Relaxed structures: Fm-3m TmN(100) on P63mc ZnO(10-10)

3 cells of TmN(100) on 2 of ZnO(10-10), with [011] along [1-210]; the film is strained by +2.7% and −4.3% in the plane and +0.4% along its normal. The learned potential PET-MAD placed the film on the substrate, for up to three pairs of terminations. DFT then relaxed up to 6 Å on each side of the interface, with the rest of the substrate held and the rest of the film rigid, and the same atoms of each slab alone.

The strained slab of Fm-3m TmN(100) alone (30 N and 30 Tm atoms), relaxed in r2SCAN+rVV10:
60
Lattice="3.232 0 0 0 10.4037 0 0 0 35.84" pbc="T T F"
Tm 0.131 1.53 7.196
N 1.746 3.265 7.232
Tm 0.131 4.998 7.196
N 1.746 6.733 7.232
Tm 0.131 8.466 7.196
N 1.746 10.2 7.232
N 0.131 1.531 9.513
Tm 1.747 3.264 9.53
N 0.131 4.999 9.513
Tm 1.747 6.732 9.53
N 0.131 8.467 9.513
Tm 1.747 10.2 9.53
Tm 0.131 1.531 11.925
N 1.747 3.265 11.925
Tm 0.131 4.999 11.925
N 1.747 6.733 11.925
Tm 0.131 8.467 11.925
N 1.747 10.201 11.925
N 0.131 1.531 14.323
Tm 1.747 3.265 14.323
N 0.131 4.999 14.323
Tm 1.747 6.733 14.323
N 0.131 8.467 14.323
Tm 1.747 10.201 14.323
Tm 0.131 1.531 16.721
N 1.747 3.265 16.721
Tm 0.131 4.999 16.721
N 1.747 6.733 16.721
Tm 0.131 8.467 16.721
N 1.747 10.201 16.721
N 0.131 1.531 19.119
Tm 1.747 3.265 19.119
N 0.131 4.999 19.119
Tm 1.747 6.733 19.119
N 0.131 8.467 19.119
Tm 1.747 10.201 19.119
Tm 0.131 1.531 21.517
N 1.747 3.265 21.517
Tm 0.131 4.999 21.517
N 1.747 6.733 21.517
Tm 0.131 8.467 21.517
N 1.747 10.201 21.517
N 0.131 1.531 23.915
Tm 1.747 3.265 23.915
N 0.131 4.999 23.915
Tm 1.747 6.733 23.915
N 0.131 8.467 23.915
Tm 1.747 10.201 23.915
Tm 0.133 1.529 26.41
N 1.744 3.265 26.426
Tm 0.133 4.997 26.41
N 1.744 6.733 26.426
Tm 0.133 8.465 26.41
N 1.744 10.201 26.426
N 0.128 1.528 28.78
Tm 1.747 3.262 28.839
N 0.128 4.996 28.78
Tm 1.747 6.73 28.839
N 0.128 8.464 28.78
Tm 1.747 10.198 28.839
